Relaxed structures: P4132 Ta3Al2C(110) on Fm-3m LiI(110)

1 cell of Ta3Al2C(110) on 3 of LiI(110), with [001] along [1-1-2]; the film is strained by +3.8% and +3.8% in the plane and −1.8% along its normal. The learned potential PET-MAD placed the film on the substrate, for up to three pairs of terminations. DFT then relaxed up to 6 Å on each side of the interface, with the rest of the substrate held and the rest of the film rigid, and the same atoms of each slab alone.

The interface (24 Al, 12 C, 27 I, 27 Li and 36 Ta atoms), relaxed in r2SCAN+rVV10:
126
Lattice="4.2215 5.9701 0 -8.443 5.9701 0 0 0 46.08" pbc="T T F"
I -4.214 2.985 6.789
I 0.007 2.985 6.789
I -4.214 8.955 6.789
Li 0.002 0.009 7.216
Li -4.22 5.979 7.216
Li 0.002 5.98 7.216
Li -2.101 2.995 8.713
Li -6.322 8.965 8.713
Li -2.101 8.965 8.713
I -6.33 5.973 8.998
I -2.108 5.973 8.998
I 2.113 5.973 8.998
I -0.002 2.979 11.042
I -4.223 8.949 11.042
I -0.002 8.949 11.042
Li 0.001 0.003 11.129
Li -4.221 5.973 11.129
Li 0.001 5.973 11.129
Li -2.111 2.985 13.127
Li 2.111 2.985 13.127
I -6.332 5.97 13.127
I -2.111 5.97 13.127
I 2.111 5.97 13.127
Li -2.111 8.955 13.127
Li 0 0 15.238
I -4.221 2.985 15.238
I 0 2.985 15.238
Li -4.221 5.97 15.238
Li 0 5.97 15.238
I -4.221 8.955 15.238
Li -2.111 2.985 17.349
Li 2.111 2.985 17.349
I -6.332 5.97 17.349
I -2.111 5.97 17.349
I 2.111 5.97 17.349
Li -2.111 8.955 17.349
I -0.001 2.966 19.338
I -4.218 3.026 19.394
I -4.171 8.966 19.446
Li -8.41 5.968 19.484
Li -4.204 6.001 19.496
Li -0.009 5.97 19.484
Li -6.321 8.924 21.218
Li -2.274 3.096 21.408
I 2.149 5.952 21.501
I -2.11 6.065 21.521
Li -1.871 8.993 21.525
I -6.259 5.955 21.764
I -0.013 3.021 23.114
Li -0.01 5.978 23.398
I -4.305 9.159 23.502
I -4.01 2.841 23.607
Li 0.319 0.497 24.194
Li -4.838 5.076 24.826
Ta -0.086 3.713 25.813
Ta 2.712 4.349 25.834
Al -2.006 5.831 25.851
Al -3.752 8.009 25.914
Al 0.65 6.336 26.362
Al -6.449 7.616 26.477
C -5.102 4.005 26.827
Ta -2.928 3.252 26.976
Ta -2.927 10.719 27.077
Ta -0.802 0.996 27.252
Ta -4.319 5.814 27.627
Ta -1.518 8.118 27.626
C -0.815 3.224 27.731
C 3.332 4.729 27.748
Ta 1.256 3.95 28.256
Ta -1.519 5.21 28.544
Ta -4.332 8.718 28.54
C -2.921 6.957 28.922
Al 0.899 6.984 28.92
Al -6.767 6.936 28.959
Al -3.756 3.556 29.636
Al -2.097 10.374 29.655
Ta -0.867 2.497 29.784
Ta 3.448 5.45 29.774
Ta -4.339 6.447 30.519
Ta -1.514 7.488 30.518
Al 0.462 5.06 30.704
Al -6.318 8.876 30.706
C -0.818 0.989 31.404
Al -2.072 4.628 31.36
Al -3.784 9.293 31.363
Ta -7.153 6.204 31.794
Ta 1.294 7.718 31.79
Ta -5.04 3.982 32.171
Ta -0.143 2.752 32.602
Ta 2.732 5.199 32.604
C -5.031 6.211 32.602
C -0.826 7.715 32.602
Ta -2.926 6.959 33.031
Ta -0.126 5.713 33.411
Ta -5.73 8.208 33.415
Al -2.558 3.948 33.838
C 1.294 3.976 33.798
Al -3.294 9.971 33.841
Al -7.982 6.536 34.518
Al 2.12 7.387 34.517
Ta -5.018 5.493 34.679
Ta -0.838 8.428 34.678
Ta -0.131 3.48 35.426
Ta 2.716 4.471 35.43
Al -2.086 5.888 35.529
Al -3.775 8.03 35.535
C -5.038 3.973 36.279
Al 0.459 6.348 36.299
Al -6.317 7.567 36.303
Ta -2.939 3.262 36.603
Ta -2.921 10.659 36.608
Ta -0.817 0.993 36.985
C -0.822 3.174 37.452
C -5.045 10.752 37.456
Ta -4.462 5.622 37.646
Ta -1.397 8.295 37.647
Ta 1.288 3.964 37.916
Ta -1.554 5.215 38.161
Ta -4.301 8.709 38.164
C -2.928 6.959 38.264
Al 0.94 6.805 38.906
Al -6.796 7.094 38.902
Ta -0.96 2.448 39.348
Al -3.59 3.547 39.361
Ta 3.555 5.476 39.357
Al -2.261 10.364 39.367

The strained slab of P4132 Ta3Al2C(110) alone (24 Al, 12 C and 36 Ta atoms), relaxed in r2SCAN+rVV10:
72
Lattice="4.2215 5.9701 0 -8.443 5.9701 0 0 0 26.88" pbc="T T F"
Ta -0.123 3.656 6.697
Ta 2.696 4.351 6.697
Al -2.036 5.8 6.665
Al -3.831 8.18 6.666
Al 0.615 6.361 7.156
Al -6.483 7.617 7.156
C -5.045 4.005 7.746
Ta -2.929 3.281 7.868
Ta -2.938 10.7 7.869
Ta -0.824 1.02 8.092
Ta -4.335 5.868 8.437
Ta -1.532 8.112 8.436
C -0.767 3.265 8.587
C 3.344 4.745 8.587
Ta 1.288 4.006 9.089
Ta -1.575 5.235 9.412
Ta -4.292 8.745 9.412
Al -6.752 6.974 9.743
C -2.933 6.99 9.739
Al 0.884 7.007 9.743
Al -3.772 3.579 10.483
Al -2.095 10.402 10.483
Ta -0.869 2.527 10.613
Ta 3.446 5.483 10.613
Ta -4.342 6.459 11.347
Ta -1.524 7.523 11.347
Al 0.461 5.087 11.537
Al -6.327 8.894 11.538
C -0.823 1.019 12.239
Al -2.077 4.658 12.194
Al -3.789 9.323 12.197
Ta -7.158 6.234 12.629
Ta 1.289 7.747 12.625
Ta -5.045 4.012 13.005
Ta -0.147 2.782 13.436
Ta 2.728 5.229 13.438
C -5.036 6.241 13.436
C -0.831 7.745 13.436
Ta -2.931 6.989 13.865
Ta -0.131 5.742 14.246
Ta -5.735 8.238 14.249
C 1.289 4.006 14.633
Al -2.563 3.978 14.672
Al -3.299 10.001 14.675
Al -7.987 6.566 15.352
Al 2.115 7.417 15.352
Ta -5.023 5.523 15.514
Ta -0.843 8.458 15.512
Ta -0.135 3.51 16.261
Ta 2.711 4.5 16.264
Al -2.091 5.918 16.364
Al -3.779 8.06 16.37
C -5.043 4.003 17.114
Al 0.454 6.378 17.134
Al -6.322 7.597 17.138
Ta -2.944 3.292 17.438
Ta -2.926 10.689 17.443
Ta -0.821 1.023 17.819
C -0.827 3.204 18.286
C 3.393 4.812 18.291
Ta -4.467 5.652 18.48
Ta -1.402 8.325 18.481
Ta 1.283 3.994 18.75
Ta -1.559 5.245 18.995
Ta -4.306 8.739 18.998
C -2.932 6.989 19.098
Al 0.935 6.835 19.74
Al -6.801 7.123 19.736
Ta -0.965 2.478 20.182
Al -3.595 3.576 20.195
Ta 3.55 5.506 20.192
Al -2.265 10.394 20.202

The interface (24 Al, 12 C, 27 I, 27 Li and 36 Ta atoms), relaxed in r2SCAN+rVV10:
126
Lattice="4.2215 5.9701 0 -8.443 5.9701 0 0 0 46.08" pbc="T T F"
I -4.214 2.985 6.701
I 0.007 2.985 6.701
I -4.214 8.955 6.701
Li 0.002 0.009 7.129
Li -4.22 5.979 7.129
Li 0.002 5.98 7.129
Li -2.101 2.995 8.626
Li -6.322 8.965 8.626
Li -2.101 8.965 8.626
I -6.33 5.973 8.911
I -2.108 5.973 8.911
I 2.113 5.973 8.911
Li 0.001 0.003 11.042
I -0.002 2.979 10.955
Li -4.221 5.973 11.042
Li 0.001 5.973 11.042
I -4.223 8.949 10.955
I -0.002 8.949 10.955
Li -2.111 2.985 13.04
Li 2.111 2.985 13.04
I -6.332 5.97 13.04
I -2.111 5.97 13.04
I 2.111 5.97 13.04
Li -2.111 8.955 13.04
Li 0 0 15.151
I -4.221 2.985 15.151
I 0 2.985 15.151
Li -4.221 5.97 15.151
Li 0 5.97 15.151
I -4.221 8.955 15.151
Li -2.111 2.985 17.262
Li 2.111 2.985 17.262
I -6.332 5.97 17.262
I -2.111 5.97 17.262
I 2.111 5.97 17.262
Li -2.111 8.955 17.262
I -4.223 3.009 19.295
I -4.247 8.946 19.285
I -0.026 2.976 19.387
Li -4.255 5.962 19.398
Li 0.044 5.998 19.37
Li -4.227 11.93 19.397
Li -2.135 9 21.2
Li -2.047 2.942 21.449
Li 1.999 2.987 21.362
I 2.081 5.969 21.432
I -2.075 5.924 21.478
I -6.399 6.041 21.564
I -4.229 8.908 23.145
I -4.332 3.092 23.183
Li 0.102 5.811 23.391
Li -4.082 6.01 23.61
I -0.136 3.038 23.951
Li -7.374 5.401 24.45
Al 2.768 5.2 25.68
Al 1.042 7.142 25.724
Ta -3.498 8.511 25.825
Ta -5.125 3.684 25.852
Ta -0.114 1.57 26.536
Ta -0.117 4.72 26.503
Al -2.981 5.785 26.521
Al -5.68 6.444 26.518
Al -2.579 3.211 27.231
Al -6.089 9.04 27.191
C -2.213 9.086 27.39
Ta -3.611 10.844 27.625
Ta -0.837 7.336 27.72
Ta 1.989 6.123 28.159
C -0.151 0.894 28.529
Ta -5.004 4.361 28.526
C -0.087 5.325 28.517
Ta -3.683 7.891 28.52
Ta -0.13 3.118 28.939
Ta -2.242 5.349 29.329
Ta -6.448 6.881 29.311
Al -3.099 2.486 29.738
C -4.341 6.126 29.699
Al -5.601 9.745 29.723
Al -1.41 8.037 30.434
Al -3.069 10.179 30.419
Ta -0.808 0.635 30.581
Ta 0.556 5.629 30.576
Ta -4.35 4.606 31.324
Ta -4.34 7.635 31.326
Al 1.152 2.716 31.476
Al -1.408 3.558 31.473
Al -6.833 6.15 32.149
Al -1.864 6.091 32.152
C 1.982 6.119 32.193
Ta 0.568 7.855 32.583
Ta -5.042 10.353 32.579
Ta -2.231 9.106 32.96
Ta -0.802 1.374 33.391
C -4.355 3.888 33.391
Ta 0.546 4.9 33.393
C -4.338 8.353 33.391
Ta -4.351 6.121 33.82
Ta -2.239 3.894 34.204
Ta -6.459 8.346 34.2
C -0.128 3.136 34.588
Al -7.334 5.451 34.615
Al -1.367 6.79 34.618
Al 2.798 5.075 35.324
Al 1.167 7.157 35.324
Ta -5.055 3.667 35.456
Ta -3.643 8.572 35.456
Ta -0.148 1.624 36.206
Ta -0.105 4.641 36.208
Al -3.062 5.704 36.3
Al -5.637 6.533 36.295
Al -2.62 3.167 36.99
Al -6.08 9.066 36.988
C -2.24 9.105 37.148
Ta -0.819 7.354 37.462
Ta -3.662 10.852 37.46
Ta 1.986 6.119 37.891
Ta -5.023 4.347 38.26
Ta -3.678 7.888 38.261
C -0.07 0.847 38.36
C -0.186 5.417 38.36
Ta -0.136 3.129 38.583
Ta -2.286 5.299 38.859
Ta -6.411 6.938 38.856
C -4.352 6.117 39.184
Al -3.126 2.551 39.41
Al -5.572 9.687 39.412

The strained slab of P4132 Ta3Al2C(110) alone (24 Al, 12 C and 36 Ta atoms), relaxed in r2SCAN+rVV10:
72
Lattice="4.2215 5.9701 0 -8.443 5.9701 0 0 0 26.88" pbc="T T F"
Al 2.872 5.155 6.539
Al 1.073 7.095 6.539
Ta -5.192 3.737 6.808
Ta -3.527 8.516 6.808
Ta -0.083 1.593 7.499
Ta -0.192 4.685 7.5
Al -3.019 5.789 7.483
Al -5.696 6.465 7.489
Al -2.574 3.169 8.103
Al -6.145 9.083 8.105
C -2.249 9.112 8.316
Ta -0.833 7.338 8.601
Ta -3.666 10.886 8.601
Ta 1.971 6.125 9.06
Ta -5.026 4.346 9.448
Ta -3.693 7.906 9.449
C -0.17 0.94 9.456
C -0.108 5.344 9.455
Ta -0.138 3.142 9.904
Ta -2.261 5.359 10.262
Ta -6.459 6.893 10.263
C -4.36 6.127 10.629
Al -3.107 2.498 10.654
Al -5.614 9.753 10.655
Al -1.423 8.034 11.355
Al -3.075 10.188 11.354
Ta -0.822 0.641 11.508
Ta 0.541 5.641 11.507
Ta -4.363 4.612 12.258
Ta -4.353 7.641 12.26
Al 1.139 2.722 12.41
Al -1.421 3.564 12.408
Al -1.878 6.097 13.086
C 1.969 6.125 13.127
Al -6.846 6.156 13.083
Ta 0.555 7.86 13.517
Ta -5.055 10.359 13.513
Ta -2.245 9.112 13.894
Ta -0.815 1.379 14.325
C -4.368 3.894 14.325
Ta 0.533 4.906 14.327
C -4.351 8.359 14.325
Ta -4.364 6.127 14.754
Ta -2.252 3.9 15.138
Ta -6.472 8.352 15.134
C -0.141 3.141 15.522
Al -7.347 5.457 15.549
Al -1.38 6.796 15.553
Al 2.785 5.081 16.258
Al 1.154 7.163 16.258
Ta -5.068 3.673 16.391
Ta -3.656 8.577 16.39
Ta -0.161 1.63 17.14
Ta -0.118 4.647 17.142
Al -3.075 5.71 17.234
Al -5.651 6.538 17.229
Al -2.633 3.173 17.924
Al -6.093 9.071 17.922
C -2.253 9.111 18.082
Ta -0.832 7.359 18.396
Ta -3.675 10.858 18.394
Ta 1.973 6.125 18.825
Ta -5.036 4.353 19.194
Ta -3.691 7.894 19.195
C -0.083 0.852 19.294
C -0.199 5.423 19.294
Ta -0.149 3.135 19.517
Ta -2.299 5.305 19.793
Ta -6.424 6.944 19.79
C -4.365 6.123 20.118
Al -3.139 2.556 20.344
Al -5.585 9.693 20.346

The interface (24 Al, 12 C, 27 I, 27 Li and 36 Ta atoms), relaxed in r2SCAN+rVV10:
126
Lattice="4.2215 5.9701 0 -8.443 5.9701 0 0 0 46.08" pbc="T T F"
I -4.214 2.985 6.805
I 0.007 2.985 6.805
I -4.214 8.955 6.805
Li 0.002 0.009 7.232
Li -4.22 5.979 7.232
Li 0.002 5.98 7.232
Li -2.101 2.995 8.729
Li -6.322 8.965 8.729
Li -2.101 8.965 8.729
I -6.33 5.973 9.014
I -2.108 5.973 9.014
I 2.113 5.973 9.014
Li 0.001 0.003 11.145
I -0.002 2.979 11.058
Li -4.221 5.973 11.145
Li 0.001 5.973 11.145
I -4.223 8.949 11.058
I -0.002 8.949 11.058
Li -2.111 2.985 13.143
Li 2.111 2.985 13.143
I -6.332 5.97 13.143
I -2.111 5.97 13.143
I 2.111 5.97 13.143
Li -2.111 8.955 13.143
Li 0 0 15.254
I -4.221 2.985 15.254
I 0 2.985 15.254
Li -4.221 5.97 15.254
Li 0 5.97 15.254
I -4.221 8.955 15.254
Li -2.111 2.985 17.365
Li 2.111 2.985 17.365
I -6.332 5.97 17.365
I -2.111 5.97 17.365
I 2.111 5.97 17.365
Li -2.111 8.955 17.365
I -4.211 8.972 19.424
Li -0.006 0.015 19.542
I 0.015 2.987 19.46
Li 0.05 5.945 19.456
Li -4.305 6.013 19.469
I 0 8.945 19.452
I -2.14 5.908 21.453
Li -6.292 8.991 21.461
Li -1.966 9.091 21.523
Li -2.167 2.92 21.572
I -6.36 6.018 21.643
I 2.143 6 21.59
I -4.069 8.842 23.395
I 0.028 3.173 23.584
Li -4.018 5.804 23.637
I -4.236 3.018 23.681
Li 3.861 5.712 23.86
Li -1.012 6.38 23.856
C -2.483 5.992 25.612
Al -6.295 6.052 25.625
Al 1.322 6.032 25.671
Ta -0.984 4.291 26.079
Ta -4.012 7.739 26.067
Ta 1.666 2.955 26.387
Ta -3.913 4.819 26.62
C -4.604 9.712 26.639
C -0.475 2.286 26.707
Ta -1.078 7.179 26.681
Ta 3.829 6 27.069
Ta -2.517 9.733 27.515
Ta -2.513 2.289 27.552
C -0.407 8.998 27.749
Al 0.84 5.315 28.026
Al -5.864 6.676 28.02
Al -1.707 4.951 28.666
Al -3.313 7.066 28.664
Ta 0.303 2.497 28.812
Ta -5.315 9.498 28.788
Ta -4.582 4.519 29.511
Ta -0.429 7.496 29.524
Al -7.578 5.58 29.657
Al 2.555 6.427 29.661
Al -2.15 2.981 30.355
C 1.719 3.023 30.41
Al -2.869 9.033 30.35
Ta 0.297 4.755 30.785
Ta -5.312 7.253 30.781
Ta -2.502 6.007 31.161
Ta 0.276 1.801 31.594
C -4.608 5.254 31.592
C -0.403 6.759 31.592
Ta -5.294 10.214 31.592
Ta -0.399 8.992 32.021
Ta -6.73 5.247 32.402
Ta 1.713 6.765 32.405
Al -1.658 3.679 32.831
C 3.825 6.007 32.789
Al -3.361 8.336 32.828
Al 0.887 4.085 33.508
Al -5.899 7.922 33.508
Ta -3.932 5.495 33.659
Ta -1.084 6.521 33.66
Ta -0.394 1.555 34.409
Ta -4.621 10.457 34.407
Al -1.686 9.411 34.547
Al -3.329 2.598 34.553
Al -6.349 5.985 35.249
C -2.509 6.006 35.307
Al 1.329 6.023 35.254
Ta -1.105 4.283 35.644
Ta -3.909 7.726 35.641
Ta 1.718 3.024 36.03
C -0.355 2.269 36.447
C -4.656 9.741 36.443
Ta -3.968 4.776 36.483
Ta -1.049 7.238 36.486
Ta 3.821 6.004 36.864
Ta -2.472 2.25 37.291
Ta -2.542 9.763 37.284
C -0.4 8.991 37.651
Al 0.878 5.313 37.781
Al -5.898 6.699 37.773
Ta 0.222 2.56 38.4
Ta -5.242 9.447 38.393
Al -1.758 4.869 38.473
Al -3.264 7.146 38.467
Ta -4.578 4.49 39.123
Ta -0.449 7.526 39.128
Al -7.599 5.452 39.378
Al 2.586 6.566 39.382

The strained slab of P4132 Ta3Al2C(110) alone (24 Al, 12 C and 36 Ta atoms), relaxed in r2SCAN+rVV10:
72
Lattice="4.2215 5.9701 0 -8.443 5.9701 0 0 0 26.88" pbc="T T F"
Al 1.221 5.968 6.571
Al -6.237 6.069 6.571
C -2.507 6.018 6.765
Ta -1.037 4.345 7.101
Ta -3.978 7.692 7.101
Ta 1.714 3.032 7.335
C -0.438 2.318 7.56
C -4.578 9.718 7.559
Ta -3.94 4.8 7.675
Ta -1.076 7.237 7.675
Ta 3.824 6.019 8.013
Ta -2.489 2.273 8.447
Ta -2.527 9.765 8.445
C -0.398 9.004 8.787
Al 0.845 5.342 8.981
Al -5.86 6.695 8.98
Al -1.696 4.955 9.645
Al -3.319 7.081 9.644
Ta 0.29 2.524 9.739
Ta -5.306 9.513 9.738
Ta -4.6 4.529 10.492
Ta -0.415 7.508 10.491
Al -7.579 5.593 10.607
Al 2.562 6.445 10.608
Al -2.146 2.983 11.324
C 1.713 3.033 11.348
Al -2.87 9.055 11.322
Ta 0.297 4.768 11.746
Ta -5.313 7.266 11.742
Ta -2.502 6.02 12.123
Ta 0.276 1.813 12.556
C -4.609 5.267 12.554
C -0.404 6.772 12.554
Ta -5.294 10.227 12.554
Ta -0.4 9.005 12.983
Ta -6.73 5.259 13.363
Ta 1.712 6.778 13.367
Al -1.659 3.692 13.793
C 3.824 6.02 13.75
Al -3.361 8.349 13.79
Al 0.886 4.098 14.47
Al -5.9 7.935 14.47
Ta -3.933 5.507 14.62
Ta -1.085 6.534 14.621
Ta -0.394 1.567 15.371
Ta -4.622 10.47 15.369
Al -3.33 2.611 15.515
Al -1.686 9.424 15.509
Al -6.35 5.998 16.211
Al 1.328 6.036 16.216
C -2.51 6.019 16.269
Ta -1.106 4.296 16.605
Ta -3.91 7.739 16.602
Ta 1.717 3.036 16.992
C -0.355 2.282 17.408
Ta -3.969 4.789 17.445
Ta -1.05 7.251 17.448
C -4.657 9.754 17.405
Ta 3.82 6.017 17.826
Ta -2.542 9.776 18.246
Ta -2.473 2.263 18.253
C -0.4 9.004 18.613
Al 0.877 5.326 18.742
Al -5.899 6.712 18.735
Ta 0.221 2.573 19.361
Al -1.759 4.882 19.434
Al -3.264 7.159 19.428
Ta -5.243 9.46 19.355
Ta -4.578 4.503 20.085
Ta -0.449 7.539 20.09
Al -7.6 5.465 20.34
Al 2.585 6.579 20.344
